Relaxed point defects in SnMg31O32 (Pm-3m)

Each is one defect in a periodic cell, named by the atoms that it adds and removes. Nearby atoms may have rearranged, and its site needn't be the most stable one. Unless it was free, the lattice is the bulk crystal's, which may come from another functional.

O in place of one Mg atom (Mg61O65Sn2, charge +3, atomic moments summing to 0.9 μB), loosely relaxed in r2SCAN:
128
Lattice="8.4943 8.4943 0 8.4943 0 -8.4943 0 8.4943 -8.4943" pbc="T T T"
Mg 12.732 12.732 -16.983
Mg 10.639 10.664 -16.932
O 8.479 8.324 -14.92
O 10.755 10.599 -14.883
Mg 12.752 10.628 -14.855
Mg 10.581 12.665 -14.855
O 12.752 12.746 -14.874
Mg 14.85 12.74 -14.855
Mg 12.723 14.828 -14.857
O 14.86 14.832 -14.877
Mg 10.64 8.549 -14.818
Mg 14.837 16.856 -14.83
O 6.393 8.514 -12.761
Mg 12.732 8.5 -12.751
Mg 8.499 8.562 -12.831
Mg 10.582 10.628 -12.821
Mg 8.504 12.691 -12.796
Mg 12.735 12.731 -12.751
Mg 8.499 4.252 -12.736
O 8.494 6.378 -12.739
Mg 4.262 8.496 -12.747
O 10.601 8.493 -12.749
O 12.752 10.609 -12.737
Mg 14.85 10.628 -12.742
O 10.614 12.741 -12.742
O 14.877 12.739 -12.743
Mg 10.629 14.845 -12.745
Mg 14.866 14.842 -12.737
O 12.751 14.873 -12.74
O 8.521 10.603 -12.562
Mg 6.419 10.652 -12.636
Mg 8.504 6.318 -10.671
Mg 2.176 8.494 -10.663
Mg 6.331 8.492 -10.673
Mg 10.661 8.502 -10.685
Mg 12.723 10.626 -10.655
Mg 8.506 14.818 -10.665
O 8.494 4.25 -10.61
O 6.384 6.38 -10.608
O 10.609 6.381 -10.608
O 4.258 8.492 -10.607
O 8.493 8.491 -10.558
O 12.736 8.49 -10.61
O 6.377 10.611 -10.577
O 10.619 10.609 -10.588
O 14.858 10.606 -10.649
Mg 8.512 10.684 -10.601
Mg 10.629 12.738 -10.638
O 12.751 12.742 -10.61
Mg 14.866 12.745 -10.639
O 8.501 12.752 -10.579
O 10.625 14.872 -10.611
Mg 12.744 14.853 -10.63
O 8.476 2.068 -8.665
Mg 14.836 10.652 -8.621
Sn 8.492 0.04 -8.452
Mg 4.263 4.242 -8.492
O 6.393 4.228 -8.472
O 10.601 4.238 -8.496
Mg 2.177 6.324 -8.494
Mg 6.332 6.317 -8.498
Mg 10.662 6.302 -8.486
O 4.259 6.382 -8.496
O 8.496 6.433 -8.499
O 12.738 6.378 -8.499
O 2.086 8.491 -8.495
Mg 4.246 8.5 -8.488
O 6.421 8.501 -8.491
Sn 8.501 8.496 -8.498
O 10.578 8.5 -8.486
Mg 12.744 8.487 -8.5
O 14.902 8.454 -8.537
O 4.26 10.601 -8.507
O 8.5 10.577 -8.478
O 12.74 10.599 -8.506
Mg 6.312 10.676 -8.491
Mg 10.678 10.674 -8.504
O 6.39 12.741 -8.492
O 10.616 12.739 -8.486
Mg 8.501 12.764 -8.492
O 8.504 14.907 -8.515
Mg 8.5 4.158 -8.423
O 6.151 1.875 -6.602
O 4.282 4.236 -6.373
Mg 2.142 4.261 -6.358
O 8.525 4.435 -6.386
O 2.137 6.361 -6.382
Mg 4.243 6.376 -6.358
O 6.378 6.415 -6.378
O 10.621 6.402 -6.379
O 4.261 8.482 -6.387
O 8.503 8.511 -6.413
O 12.741 8.483 -6.391
O 6.389 10.608 -6.381
O 10.604 10.61 -6.378
Mg 12.647 10.634 -6.354
O 8.502 12.738 -6.385
Mg 6.424 4.358 -6.335
Mg 8.517 6.389 -6.304
Mg 6.312 8.499 -6.314
Mg 10.68 8.484 -6.314
Mg 8.497 10.676 -6.313
Mg 8.513 14.794 -6.325
O 7.338 2.457 -6.05
O 4.281 2.122 -4.258
O 2.125 4.243 -4.251
Mg 2.13 6.369 -4.253
O 8.502 10.603 -4.251
Mg 2.142 2.136 -4.232
Mg 4.259 4.254 -4.24
O 6.372 4.273 -4.221
O 4.247 6.381 -4.246
Mg 6.369 6.372 -4.231
O 8.501 6.412 -4.235
O 6.39 8.497 -4.248
Mg 8.501 8.498 -4.224
O 10.615 8.504 -4.248
Mg 6.324 8.479 -2.183
Mg 8.511 10.664 -2.194
O 2.135 2.112 -2.131
Mg 4.242 2.136 -2.118
Mg 2.13 4.241 -2.125
O 4.247 4.249 -2.114
Mg 6.369 4.264 -2.123
Mg 4.239 6.36 -2.135
O 6.374 6.376 -2.119
O 8.501 8.474 -2.081
Mg 6.325 6.312 -0.017

O in place of one Mg atom (Mg61O65Sn2, charge -3, atomic moments summing to 0.9 μB), loosely relaxed in r2SCAN:
128
Lattice="8.4943 8.4943 0 8.4943 0 -8.4943 0 8.4943 -8.4943" pbc="T T T"
Mg 12.75 12.748 -16.96
Mg 14.86 14.866 -16.965
Mg 10.696 10.669 -16.78
O 9.407 9.978 -15.514
O 12.847 12.822 -14.87
Mg 14.869 12.77 -14.865
Mg 12.733 14.848 -14.856
O 14.776 14.798 -14.874
Mg 10.691 8.706 -14.817
Mg 10.568 12.703 -14.815
O 8.161 8.096 -14.692
O 11.156 10.883 -14.601
Mg 8.468 8.597 -12.853
Mg 10.593 6.386 -12.768
O 10.63 8.512 -12.764
Mg 10.568 10.67 -12.782
Mg 12.733 12.722 -12.763
Mg 14.871 14.869 -12.768
O 8.498 6.283 -12.726
O 6.281 8.507 -12.717
Mg 12.75 8.526 -12.738
O 12.847 10.616 -12.664
Mg 14.87 10.62 -12.715
O 14.871 12.737 -12.748
O 10.611 12.8 -12.686
Mg 10.605 14.861 -12.719
O 12.726 14.868 -12.727
O 8.48 10.65 -12.602
O 8.487 8.456 -10.821
O 8.498 4.265 -10.708
Mg 8.485 6.306 -10.684
Mg 6.323 8.495 -10.679
Mg 10.638 8.496 -10.687
O 14.776 10.611 -10.688
Mg 10.594 4.223 -10.605
O 6.359 6.371 -10.619
O 10.618 6.371 -10.621
O 4.24 8.496 -10.646
O 12.727 8.478 -10.638
Mg 14.86 8.52 -10.619
O 6.362 10.617 -10.601
O 10.614 10.618 -10.606
Mg 12.733 10.629 -10.638
Mg 8.486 10.667 -10.642
Mg 14.871 12.716 -10.615
O 8.482 12.768 -10.625
Mg 10.604 12.767 -10.624
O 12.725 12.758 -10.617
O 10.607 14.871 -10.615
Mg 12.729 14.861 -10.623
O 8.155 2.3 -8.897
O 2.296 8.416 -8.575
O 10.631 4.227 -8.478
Mg 4.221 4.268 -8.49
O 6.281 4.273 -8.484
O 8.486 6.169 -8.534
O 4.24 6.345 -8.495
Mg 6.322 6.31 -8.495
Mg 10.638 6.304 -8.496
Mg 2.112 6.388 -8.483
O 12.728 6.353 -8.512
Mg 4.236 8.488 -8.503
O 6.194 8.483 -8.506
Sn 8.488 8.45 -8.541
O 10.777 8.487 -8.504
Mg 12.734 8.488 -8.503
O 14.706 8.51 -8.48
O 4.291 10.644 -8.503
O 12.69 10.648 -8.513
Mg 6.353 10.655 -8.523
Mg 10.639 10.658 -8.512
Mg 14.756 10.683 -8.47
O 8.502 10.8 -8.503
O 6.358 12.741 -8.509
Mg 8.489 12.764 -8.517
O 10.627 12.752 -8.493
O 8.483 14.724 -8.488
Mg 8.469 4.137 -8.393
Sn 8.467 0.309 -8.191
O 6.167 2.119 -6.378
Mg 6.423 4.17 -6.369
Mg 2.129 4.264 -6.37
O 4.21 4.264 -6.359
O 2.126 6.367 -6.369
Mg 4.235 6.375 -6.369
O 6.361 6.39 -6.373
O 10.614 6.384 -6.374
O 6.436 10.607 -6.384
O 10.599 10.612 -6.379
Mg 12.691 10.632 -6.359
O 8.498 12.719 -6.353
O 8.48 4.388 -6.341
Mg 8.485 6.349 -6.323
O 4.29 8.488 -6.348
Mg 6.352 8.468 -6.335
Mg 10.639 8.479 -6.333
O 12.691 8.478 -6.343
Mg 14.758 8.52 -6.307
Mg 8.504 10.642 -6.348
Mg 4.445 10.658 -6.332
Mg 8.476 14.753 -6.35
O 8.502 8.487 -6.192
Mg 6.423 2.128 -4.327
O 2.132 4.238 -4.258
Mg 8.489 4.194 -4.303
O 6.358 8.482 -4.25
O 8.499 10.638 -4.271
Mg 2.13 2.126 -4.233
O 4.211 2.137 -4.233
Mg 0 4.248 -4.249
Mg 4.242 4.247 -4.25
O 6.348 4.252 -4.244
O 4.242 6.372 -4.243
Mg 6.372 6.364 -4.245
O 8.482 6.367 -4.223
Mg 8.489 8.474 -4.227
O 10.627 8.498 -4.239
Mg 12.715 8.5 -4.229
O 8.483 8.504 -2.268
Mg 8.477 10.641 -2.238
Mg 2.113 0.015 -2.109
O 2.127 2.128 -2.13
Mg 4.236 2.127 -2.122
O 4.242 4.253 -2.125
Mg 6.372 4.252 -2.133
Mg 4.243 6.369 -2.127
O 6.359 6.381 -2.115
Mg 8.486 6.393 -2.104

O in place of one Sn atom (Mg62O65Sn, charge +2, atomic moments summing to 1.8 μB), loosely relaxed in r2SCAN:
128
Lattice="8.4943 8.4943 0 8.4943 0 -8.4943 0 8.4943 -8.4943" pbc="T T T"
Mg 8.494 10.578 -14.902
O 10.606 10.611 -14.867
Mg 12.717 10.609 -14.869
Mg 10.617 12.718 -14.864
O 12.742 12.738 -14.871
Mg 14.862 12.734 -14.853
Mg 12.757 14.851 -14.856
O 14.867 14.877 -14.881
Mg 6.399 8.49 -14.752
O 8.472 8.49 -14.727
Mg 10.617 10.615 -12.76
O 8.491 6.37 -12.728
Mg 4.232 8.49 -12.711
O 6.366 8.49 -12.708
Mg 8.504 8.49 -12.729
O 10.618 8.49 -12.726
O 8.491 10.611 -12.727
O 12.742 10.608 -12.74
Mg 14.862 10.625 -12.744
Mg 8.499 12.737 -12.742
O 10.616 12.737 -12.742
Mg 12.735 12.737 -12.741
O 14.864 12.737 -12.742
Mg 14.862 14.849 -12.738
Mg 10.617 14.859 -12.722
O 12.742 14.866 -12.743
Mg 8.497 6.305 -10.679
Mg 6.3 8.49 -10.667
Mg 10.681 8.49 -10.685
Mg 8.496 10.674 -10.679
O 8.491 4.257 -10.615
O 6.383 6.38 -10.604
O 10.616 6.385 -10.6
O 4.253 8.49 -10.614
O 8.499 8.489 -10.565
O 12.767 8.49 -10.581
O 6.382 10.6 -10.604
O 10.615 10.595 -10.599
Mg 12.757 10.623 -10.627
O 14.866 10.598 -10.603
O 8.49 12.722 -10.615
O 12.742 12.735 -10.612
Mg 14.862 12.74 -10.629
Mg 10.617 12.755 -10.62
Mg 8.494 14.896 -10.584
O 10.606 14.863 -10.615
Mg 12.717 14.865 -10.613
Mg 2.066 8.49 -10.547
Mg 6.4 2.232 -8.494
O 8.47 2.259 -8.494
Mg 4.233 4.273 -8.494
O 6.365 4.277 -8.494
Mg 8.504 4.254 -8.494
O 10.618 4.258 -8.494
Mg 6.301 6.317 -8.494
Mg 10.681 6.299 -8.494
Mg 2.068 6.436 -8.494
O 4.254 6.37 -8.494
O 8.502 6.419 -8.496
O 12.767 6.404 -8.495
O 2.215 8.488 -8.493
Mg 4.197 8.49 -8.494
O 6.422 8.491 -8.495
Sn 8.493 8.489 -8.493
O 10.573 8.489 -8.494
Mg 12.661 8.49 -8.494
O 14.96 8.488 -8.496
O 16.363 8.48 -8.493
Mg 2.064 10.543 -8.494
O 4.253 10.61 -8.494
O 8.498 10.561 -8.494
O 12.767 10.576 -8.494
Mg 6.3 10.662 -8.494
Mg 10.681 10.68 -8.494
Mg 4.231 12.707 -8.494
O 6.366 12.704 -8.494
Mg 8.503 12.724 -8.494
O 10.617 12.721 -8.494
Mg 6.397 14.748 -8.494
O 8.472 14.723 -8.495
Mg 4.263 2.128 -6.361
O 6.372 2.103 -6.386
O 4.248 4.241 -6.376
Mg 6.368 4.246 -6.359
Mg 2.123 4.261 -6.369
O 8.49 4.259 -6.373
O 2.112 6.368 -6.372
Mg 4.223 6.371 -6.375
O 6.383 6.38 -6.385
O 10.616 6.385 -6.388
Mg 2.066 8.49 -6.441
O 4.254 8.49 -6.374
O 8.501 8.491 -6.423
O 12.767 8.49 -6.408
O 6.382 10.6 -6.385
O 10.615 10.595 -6.389
O 8.49 12.723 -6.374
Mg 8.494 14.896 -6.405
Mg 8.497 6.306 -6.31
Mg 6.301 8.49 -6.323
Mg 10.681 8.49 -6.303
Mg 8.496 10.674 -6.31
Mg 2.123 6.365 -4.265
Mg 6.368 6.355 -4.251
O 8.49 6.369 -4.262
Mg 4.232 8.49 -4.277
O 6.365 8.49 -4.281
Mg 8.504 8.49 -4.259
O 10.618 8.49 -4.262
O 8.491 10.611 -4.261
Mg 2.122 2.121 -4.228
O 4.248 2.114 -4.248
Mg 6.368 2.131 -4.244
Mg 0.005 4.243 -4.247
O 2.122 4.242 -4.247
Mg 4.24 4.243 -4.247
O 6.37 4.243 -4.247
O 4.248 6.372 -4.245
O 8.471 8.489 -2.262
Mg 6.399 8.49 -2.237
O 2.111 2.117 -2.121
Mg 4.222 2.115 -2.119
Mg 2.123 4.224 -2.125
O 4.248 4.244 -2.118
Mg 6.368 4.239 -2.135
Mg 4.263 6.357 -2.132
O 6.373 6.382 -2.108
Mg 8.494 10.577 -2.086

O in place of one Sn atom (Mg62O65Sn, charge +4), loosely relaxed in r2SCAN:
128
Lattice="8.4943 8.4943 0 8.4943 0 -8.4943 0 8.4943 -8.4943" pbc="T T T"
Mg 8.498 6.373 -14.861
O 10.602 10.608 -14.871
Mg 12.723 10.613 -14.864
Mg 10.62 12.722 -14.861
O 12.742 12.741 -14.874
Mg 12.741 14.851 -14.855
O 14.87 14.892 -14.896
O 8.461 8.488 -14.819
Mg 14.853 12.728 -14.85
Mg 6.358 8.492 -14.731
Mg 10.62 10.618 -12.758
O 8.488 6.384 -12.741
Mg 4.228 8.492 -12.708
O 6.382 8.49 -12.715
Mg 8.498 8.49 -12.701
O 10.596 8.49 -12.745
O 8.486 10.596 -12.744
O 12.74 10.606 -12.737
Mg 14.853 10.626 -12.749
Mg 8.498 12.737 -12.745
O 10.608 12.736 -12.74
Mg 12.733 12.738 -12.741
O 14.87 12.736 -12.743
Mg 14.853 14.846 -12.731
Mg 10.623 14.855 -12.728
O 12.742 14.872 -12.746
Mg 8.493 6.31 -10.672
Mg 6.306 8.49 -10.661
Mg 10.668 8.49 -10.684
Mg 8.493 10.668 -10.674
Mg 8.497 2.112 -10.601
O 8.486 4.245 -10.604
O 6.382 6.378 -10.608
O 10.608 6.384 -10.602
Mg 2.107 8.492 -10.553
O 4.255 8.489 -10.615
O 8.497 8.49 -10.573
O 12.766 8.489 -10.572
O 6.384 10.604 -10.607
O 10.606 10.597 -10.6
Mg 12.744 10.622 -10.627
O 14.867 10.583 -10.587
O 8.486 12.741 -10.597
O 12.74 12.732 -10.608
Mg 14.854 12.747 -10.631
Mg 10.622 12.753 -10.623
O 10.602 14.868 -10.611
Mg 12.726 14.86 -10.619
O 8.456 2.181 -8.494
Mg 6.37 2.252 -8.494
O 10.599 4.242 -8.494
Mg 4.233 4.276 -8.494
O 6.379 4.27 -8.495
Mg 8.5 4.272 -8.494
Mg 6.305 6.32 -8.495
Mg 10.668 6.297 -8.495
Mg 2.119 6.435 -8.494
O 4.256 6.368 -8.495
O 8.498 6.413 -8.493
O 12.766 6.414 -8.495
O 16.503 8.436 -8.491
O 2.231 8.489 -8.494
Mg 4.223 8.489 -8.493
O 6.41 8.491 -8.494
Sn 8.481 8.49 -8.499
O 10.562 8.489 -8.493
Mg 12.6 8.49 -8.494
O 15.167 8.473 -8.494
Mg 2.096 10.548 -8.494
O 4.255 10.61 -8.494
O 8.497 10.568 -8.493
O 12.767 10.568 -8.494
Mg 6.305 10.655 -8.495
Mg 10.669 10.679 -8.494
Mg 4.222 12.704 -8.494
O 6.385 12.712 -8.495
Mg 8.498 12.689 -8.494
O 10.592 12.744 -8.493
Mg 6.345 14.727 -8.495
O 8.455 14.841 -8.494
Mg 4.25 2.129 -6.361
O 6.374 2.089 -6.401
Mg 8.498 2.113 -6.387
O 4.247 4.238 -6.38
O 8.487 4.244 -6.384
Mg 2.128 4.259 -6.364
Mg 6.361 4.253 -6.358
O 2.108 6.374 -6.378
Mg 4.233 6.366 -6.37
O 6.384 6.379 -6.382
O 10.608 6.385 -6.387
Mg 2.109 8.492 -6.436
O 4.255 8.49 -6.372
O 8.498 8.49 -6.418
O 12.767 8.491 -6.418
O 6.384 10.604 -6.382
O 10.607 10.598 -6.388
O 8.487 12.741 -6.391
Mg 8.493 6.308 -6.315
Mg 6.304 8.491 -6.326
Mg 10.668 8.491 -6.304
Mg 8.493 10.668 -6.314
O 4.246 2.111 -4.251
Mg 2.129 6.36 -4.261
Mg 6.359 6.352 -4.258
Mg 4.229 8.492 -4.28
O 6.382 8.49 -4.274
Mg 8.498 8.491 -4.286
Mg 2.126 2.124 -4.229
Mg 6.359 2.132 -4.239
Mg 0.003 4.242 -4.243
O 2.113 4.242 -4.247
Mg 4.238 4.243 -4.246
O 6.376 4.242 -4.247
O 4.247 6.377 -4.243
O 8.488 6.384 -4.247
O 10.596 8.49 -4.245
O 8.486 10.597 -4.245
Mg 6.359 8.492 -2.257
O 8.459 8.488 -2.174
O 2.107 2.113 -2.117
Mg 4.228 2.119 -2.123
Mg 2.125 4.226 -2.127
O 4.247 4.246 -2.114
Mg 6.358 4.233 -2.139
Mg 4.247 6.356 -2.134
O 6.376 6.397 -2.094
Mg 8.499 6.374 -2.128

O in place of one Sn atom (Mg62O65Sn, charge -2), loosely relaxed in r2SCAN:
128
Lattice="8.4943 8.4943 0 8.4943 0 -8.4943 0 8.4943 -8.4943" pbc="T T T"
Mg 6.48 8.493 -14.963
Mg 8.503 10.558 -14.923
O 10.626 10.621 -14.864
Mg 10.619 12.723 -14.863
O 12.745 12.731 -14.859
O 14.861 14.826 -14.857
Mg 12.769 14.863 -14.859
O 8.527 8.506 -14.704
O 6.351 8.492 -12.757
Mg 8.505 8.49 -12.775
Mg 10.619 10.608 -12.755
Mg 14.881 14.871 -12.77
O 8.502 6.339 -12.745
O 10.66 8.491 -12.738
O 8.503 10.645 -12.742
O 12.747 10.625 -12.736
Mg 14.879 10.608 -12.713
Mg 8.505 12.74 -12.737
O 10.635 12.739 -12.741
Mg 12.745 12.74 -12.738
O 14.861 12.741 -12.743
Mg 10.616 14.869 -12.719
O 12.748 14.855 -12.744
O 8.51 8.489 -10.806
Mg 8.505 6.328 -10.665
O 4.243 8.491 -10.652
Mg 6.327 8.491 -10.668
Mg 10.659 8.492 -10.674
Mg 8.504 10.646 -10.669
Mg 6.383 4.258 -10.639
O 8.505 4.251 -10.646
O 6.381 6.38 -10.62
O 10.629 6.37 -10.611
O 12.745 8.484 -10.629
O 6.378 10.601 -10.62
O 10.623 10.608 -10.617
Mg 12.773 10.613 -10.603
O 14.881 10.658 -10.63
Mg 6.386 12.725 -10.638
O 8.5 12.718 -10.647
O 12.748 12.75 -10.629
Mg 10.617 12.756 -10.615
O 10.628 14.861 -10.622
Mg 12.728 14.873 -10.619
Mg 8.497 14.939 -10.521
Mg 6.441 2.288 -8.494
O 8.494 2.28 -8.494
Mg 8.531 4.227 -8.494
O 10.66 4.245 -8.494
Mg 4.231 4.269 -8.494
O 6.346 4.293 -8.494
O 8.517 6.184 -8.494
O 4.24 6.349 -8.494
Mg 6.325 6.346 -8.494
Mg 10.66 6.315 -8.494
Mg 2.078 6.42 -8.494
O 12.781 6.354 -8.494
O 15.66 7.967 -8.495
O 2.241 8.488 -8.494
Mg 4.192 8.492 -8.494
O 6.155 8.49 -8.494
Sn 8.478 8.484 -8.495
O 10.747 8.484 -8.494
Mg 12.67 8.48 -8.494
O 14.504 8.921 -8.493
Mg 2.054 10.543 -8.494
O 4.236 10.633 -8.494
Mg 6.322 10.628 -8.494
Mg 10.661 10.666 -8.495
O 12.713 10.685 -8.494
O 8.514 10.772 -8.494
Mg 4.236 12.707 -8.494
O 6.343 12.683 -8.494
Mg 8.538 12.723 -8.494
O 10.66 12.728 -8.494
O 8.57 14.63 -8.494
Mg 6.428 14.686 -8.494
Mg 8.497 14.939 -6.468
Mg 4.278 2.12 -6.385
O 6.386 2.165 -6.358
Mg 2.123 4.262 -6.373
O 4.254 4.256 -6.359
O 2.134 6.368 -6.367
Mg 4.234 6.379 -6.369
O 6.381 6.381 -6.368
O 10.628 6.371 -6.377
Mg 2.066 8.493 -6.427
O 12.745 8.484 -6.359
Mg 4.232 10.602 -6.37
O 6.378 10.602 -6.368
O 10.623 10.609 -6.372
Mg 6.386 12.725 -6.35
Mg 6.383 4.258 -6.349
O 8.505 4.252 -6.342
Mg 8.505 6.328 -6.323
O 4.243 8.491 -6.336
Mg 6.326 8.491 -6.32
Mg 10.658 8.492 -6.315
Mg 8.504 10.646 -6.32
O 8.5 12.719 -6.341
O 8.51 8.49 -6.184
O 4.253 2.131 -4.252
Mg 6.385 2.114 -4.275
Mg 0.011 4.246 -4.252
Mg 4.251 4.245 -4.25
Mg 2.122 6.375 -4.27
O 10.66 8.491 -4.251
Mg 12.75 8.493 -4.257
Mg 2.125 2.114 -4.234
O 2.141 4.245 -4.247
O 6.367 4.247 -4.245
O 8.502 6.34 -4.244
O 4.253 6.361 -4.245
Mg 6.387 6.377 -4.218
Mg 4.256 8.493 -4.237
O 6.351 8.492 -4.231
Mg 8.505 8.49 -4.215
O 8.503 10.645 -4.247
O 8.527 8.506 -2.286
Mg 0.009 2.063 -2.065
O 2.132 2.127 -2.124
Mg 4.232 2.107 -2.124
Mg 2.125 4.228 -2.125
O 4.251 4.236 -2.13
O 6.367 6.331 -2.131
Mg 4.275 6.369 -2.129
Mg 10.56 8.492 -2.067
Mg 6.481 8.492 -2.025

O in place of one Sn atom (Mg62O65Sn, charge -4), loosely relaxed in r2SCAN:
128
Lattice="8.4943 8.4943 0 8.4943 0 -8.4943 0 8.4943 -8.4943" pbc="T T T"
O 10.633 10.634 -14.859
O 12.728 12.73 -14.857
O 14.807 14.805 -14.873
Mg 12.729 10.612 -14.845
Mg 10.611 12.729 -14.845
O 8.558 8.56 -14.725
Mg 8.469 8.471 -12.803
O 10.649 8.497 -12.756
O 8.496 10.649 -12.756
Mg 14.903 14.905 -12.827
O 8.493 6.353 -12.71
O 6.353 8.495 -12.709
Mg 12.769 8.499 -12.698
Mg 10.614 10.615 -12.737
O 12.745 10.629 -12.727
Mg 14.875 10.583 -12.681
O 10.628 12.747 -12.728
Mg 12.744 12.745 -12.723
O 14.861 12.749 -12.749
Mg 8.497 12.769 -12.697
Mg 10.581 14.877 -12.68
O 12.748 14.862 -12.75
O 8.513 8.512 -10.811
O 8.507 4.252 -10.655
Mg 8.497 6.327 -10.669
O 4.25 8.508 -10.655
Mg 6.325 8.499 -10.668
Mg 10.628 8.497 -10.7
Mg 8.498 10.628 -10.701
Mg 14.876 12.761 -10.655
Mg 12.757 14.879 -10.655
Mg 8.498 2.098 -10.578
O 6.388 6.391 -10.61
O 10.603 6.363 -10.616
Mg 2.095 8.498 -10.579
O 12.648 8.474 -10.641
O 6.365 10.604 -10.616
O 10.598 10.597 -10.633
Mg 12.781 10.587 -10.552
O 14.892 10.696 -10.631
O 8.474 12.648 -10.641
Mg 10.586 12.781 -10.557
O 12.769 12.773 -10.645
O 10.693 14.892 -10.63
Mg 15.121 8.474 -10.105
Mg 8.46 15.126 -10.109
Mg 6.399 2.3 -8.494
O 8.496 2.272 -8.494
Mg 8.518 4.207 -8.494
O 10.641 4.23 -8.494
Mg 4.251 4.257 -8.494
O 6.357 4.302 -8.495
O 8.527 6.14 -8.494
Mg 6.345 6.348 -8.494
Mg 10.624 6.302 -8.494
O 12.685 6.327 -8.494
Mg 2.291 6.403 -8.494
O 4.297 6.357 -8.494
O 15.99 7.51 -8.494
O 2.269 8.498 -8.494
Mg 4.205 8.519 -8.494
O 6.139 8.526 -8.494
Sn 8.464 8.466 -8.495
O 10.678 8.496 -8.495
Mg 12.6 8.495 -8.494
O 14.312 9.053 -8.495
O 4.228 10.64 -8.494
Mg 6.301 10.625 -8.494
O 8.495 10.682 -8.494
Mg 10.662 10.663 -8.495
O 12.623 10.78 -8.494
Mg 8.51 12.604 -8.495
O 10.767 12.629 -8.494
Mg 4.194 12.687 -8.494
O 6.327 12.683 -8.494
O 9.038 14.325 -8.493
Mg 6.199 14.688 -8.494
Mg 15.123 8.473 -6.886
Mg 8.46 15.122 -6.875
Mg 8.499 2.097 -6.411
O 6.398 2.201 -6.357
O 2.199 6.397 -6.358
O 6.388 6.391 -6.378
O 10.603 6.363 -6.372
Mg 2.095 8.498 -6.41
O 6.364 10.605 -6.372
O 10.598 10.597 -6.356
Mg 12.781 10.587 -6.436
Mg 10.586 12.781 -6.431
O 4.275 4.279 -6.342
Mg 6.383 4.267 -6.333
O 8.507 4.252 -6.334
Mg 8.496 6.326 -6.319
Mg 4.263 6.385 -6.333
Mg 12.735 6.395 -6.34
O 4.25 8.509 -6.334
Mg 6.324 8.499 -6.319
Mg 10.627 8.497 -6.289
O 12.647 8.475 -6.348
Mg 8.497 10.627 -6.289
O 8.474 12.648 -6.347
Mg 6.394 12.735 -6.341
O 8.512 8.512 -6.18
O 4.251 2.135 -4.261
Mg 6.381 2.089 -4.307
O 2.134 4.252 -4.26
Mg 4.25 4.25 -4.265
Mg 2.088 6.383 -4.308
O 8.493 6.354 -4.279
O 6.354 8.495 -4.278
Mg 12.769 8.499 -4.291
Mg 10.613 10.615 -4.252
Mg 8.497 12.769 -4.291
O 6.367 4.254 -4.239
O 4.254 6.368 -4.239
Mg 6.41 6.411 -4.161
Mg 8.469 8.471 -4.188
O 10.649 8.497 -4.233
O 8.495 10.65 -4.233
O 8.558 8.561 -2.266
Mg 6.394 4.241 -2.153
Mg 4.241 6.394 -2.154
O 2.138 2.139 -2.13
Mg 4.235 2.117 -2.143
Mg 2.116 4.235 -2.144
O 4.234 4.235 -2.131
O 6.313 6.311 -2.115
Mg 2.045 2.046 0
